Relaxed structures: MgAl2S4 on In2Se3-tet

In the stack, the two sheets are strained by up to about 3% to share a cell.

The stack (Al8In6Mg4S16Se9), relaxed in r2SCAN+rVV10:
43
Lattice="7.1728 0 0 3.5864 6.2118 0 0 0 33.2936" pbc="T T F"
Se 3.586 2.068 7.061
Se 7.171 4.14 7.061
Se 3.586 6.211 7.06
In 1.194 2.068 8.328
In 4.78 4.141 8.327
In 8.369 6.21 8.328
Se 5.975 2.073 9.981
Se 2.388 4.135 9.979
Se 5.98 6.211 9.983
In 5.974 2.073 12.499
In 2.388 4.137 12.496
In 5.98 6.211 12.501
Se 3.586 2.071 13.687
Se 7.176 4.141 13.686
Se 10.754 6.208 13.659
S 3.898 0.166 17.234
S 2.103 3.276 17.234
S 5.685 3.271 17.236
S 0.315 0.171 17.271
Al 2.111 1.208 18.249
Al 5.685 1.204 18.249
Al 3.896 4.305 18.249
Al 7.48 4.308 18.241
S 2.108 1.213 20.396
S 5.689 1.211 20.396
S 3.897 4.314 20.396
S 7.484 4.316 20.389
Mg 0.311 0.175 21.809
Mg 3.898 0.175 21.81
Mg 2.104 3.28 21.81
Mg 5.691 3.28 21.81
S 3.896 2.243 23.206
S 7.482 2.243 23.204
S 5.689 5.349 23.204
S 9.275 5.349 23.204
Al 3.896 2.239 25.352
Al 7.483 2.239 25.351
Al 5.69 5.345 25.351
Al 9.276 5.345 25.351
S 0.311 0.168 26.346
S 3.897 0.168 26.346
S 2.104 3.274 26.346
S 5.691 3.274 26.346
